Relaxed structures: Im-3m W(111) on Fddd TiGe2(010)

4 cells of W(111) on 3 of TiGe2(010), with [1-10] along [30-1]; the film is strained by −2.2% and −2.8% in the plane and +2.3% along its normal. The learned potential PET-MAD placed the film on the substrate, for up to three pairs of terminations. DFT then relaxed up to 6 Å on each side of the interface, with the rest of the substrate held and the rest of the film rigid, and the same atoms of each slab alone.

The interface (Ge36Ti18W52), relaxed in r2SCAN+rVV10:
106
Lattice="7.5235 4.3698 0 -7.5235 4.3698 0 0 0 38.4" pbc="T T F"
Ge -1.242 2.191 7.227
Ge 3.773 2.191 7.227
Ge 1.266 6.561 7.227
Ti -7.518 4.371 7.941
Ti -2.502 4.371 7.941
Ti 2.514 4.371 7.941
Ge -3.752 2.184 8.438
Ge 1.263 2.184 8.438
Ge -1.245 6.554 8.438
Ge -5.012 4.365 9.049
Ge 0.004 4.365 9.049
Ge 5.019 4.365 9.049
Ti -1.254 2.184 9.996
Ti 3.761 2.184 9.996
Ti 1.253 6.554 9.996
Ge -7.521 4.37 10.669
Ge -2.506 4.37 10.669
Ge 2.51 4.37 10.669
Ge 1.252 2.185 11.31
Ge -1.256 6.555 11.31
Ge 3.759 6.555 11.31
Ti -5.016 4.372 12.034
Ti 0 4.372 12.034
Ti 5.015 4.372 12.034
Ge -1.254 2.185 12.767
Ge 3.762 2.185 12.767
Ge 1.254 6.555 12.767
Ge 0 0 13.497
Ge -2.508 4.37 13.497
Ge 2.508 4.37 13.497
Ti 1.256 2.197 14.209
Ti 3.756 6.553 14.21
Ti -1.259 6.544 14.322
Ge -5.009 4.367 14.873
Ge 4.992 4.365 14.927
Ge 0.027 4.383 15.001
Ge -1.234 2.183 15.454
Ge 3.795 2.222 15.746
Ge 1.215 6.542 15.715
Ti -2.526 4.381 16.251
Ti 2.519 4.38 16.424
Ti -7.5 4.376 16.459
Ge 1.267 2.163 16.935
Ge -3.782 2.223 17.011
Ge -1.273 6.648 17.342
Ge -4.926 4.491 17.761
Ti -1.266 2.137 18.006
Ge 4.822 4.325 18.116
Ti 1.338 6.633 18.503
Ge -1.669 4.597 18.711
Ge 0.846 3.761 18.786
Ti -3.748 6.542 19.004
Ge 0.122 0.292 19.457
Ge -3.602 2.408 19.637
W -1.102 6.753 20.237
W 2.665 4.596 20.291
W -4.909 4.547 20.373
W -1.066 2.507 20.499
W 5.184 4.598 21.055
W 1.437 2.418 21.166
W -2.406 4.649 21.227
W 1.362 6.763 21.22
W 3.913 2.44 22.115
W 0.143 0.248 22.205
W 0.152 4.623 22.181
W -3.613 2.425 22.253
W -1.132 6.809 23.042
W -1.116 2.423 23.118
W -4.882 4.622 23.099
W 2.657 4.603 23.054
W 1.4 2.433 24.01
W -2.369 4.624 24.032
W 5.152 4.603 24.008
W 1.389 6.797 24.022
W 0.133 0.241 24.947
W 3.899 2.431 24.934
W 0.139 4.617 24.931
W -3.63 2.425 24.958
W -1.121 2.429 25.889
W -4.883 4.614 25.889
W 2.641 4.614 25.889
W -1.121 6.799 25.889
W 1.387 2.429 26.824
W -2.374 4.614 26.824
W 5.149 4.614 26.824
W 1.387 6.799 26.824
W 0.134 0.244 27.759
W -3.628 2.429 27.759
W 3.896 2.429 27.759
W 0.134 4.614 27.759
W -1.119 2.429 28.697
W -4.881 4.614 28.697
W 2.643 4.614 28.697
W -1.119 6.799 28.697
W 1.39 2.428 29.658
W -2.372 4.612 29.658
W 5.152 4.612 29.658
W 1.39 6.797 29.658
W 0.137 0.244 30.497
W -3.625 2.429 30.497
W 3.899 2.429 30.497
W 0.137 4.613 30.497
W -1.116 2.43 31.256
W -4.878 4.615 31.256
W 2.646 4.615 31.256
W -1.116 6.8 31.256

The strained slab of Im-3m W(111) alone (W52), relaxed in r2SCAN+rVV10:
52
Lattice="7.5235 4.3698 0 -7.5235 4.3698 0 0 0 24" pbc="T T F"
W -1.123 2.403 6.629
W -4.885 4.588 6.629
W 2.639 4.588 6.629
W -1.123 6.773 6.629
W 1.399 2.403 7.396
W -2.362 4.588 7.396
W 5.161 4.588 7.396
W 1.4 6.773 7.396
W 0.154 0.218 8.177
W -3.608 2.403 8.177
W 3.916 2.403 8.177
W 0.154 4.588 8.177
W -1.107 2.403 9.187
W -4.869 4.588 9.187
W 2.654 4.588 9.187
W -1.107 6.773 9.187
W 1.403 2.403 10.103
W -2.358 4.588 10.103
W 5.165 4.588 10.103
W 1.403 6.773 10.103
W 0.149 0.218 11.052
W -3.612 2.403 11.053
W 3.911 2.403 11.053
W 0.149 4.588 11.052
W -1.108 2.403 11.998
W -4.869 4.588 11.998
W 2.654 4.588 11.998
W -1.107 6.773 11.998
W 1.401 2.403 12.933
W -2.361 4.588 12.933
W 5.163 4.588 12.933
W 1.401 6.773 12.933
W 0.148 0.218 13.868
W -3.614 2.403 13.868
W 3.909 2.403 13.868
W 0.148 4.588 13.868
W -1.105 2.403 14.806
W -4.867 4.587 14.806
W 2.656 4.587 14.806
W -1.105 6.772 14.806
W 1.403 2.401 15.767
W -2.358 4.586 15.767
W 5.165 4.586 15.767
W 1.403 6.771 15.767
W 0.151 0.217 16.606
W -3.611 2.402 16.606
W 3.912 2.402 16.606
W 0.151 4.587 16.606
W -1.102 2.404 17.365
W -4.864 4.588 17.365
W 2.659 4.588 17.365
W -1.102 6.773 17.365
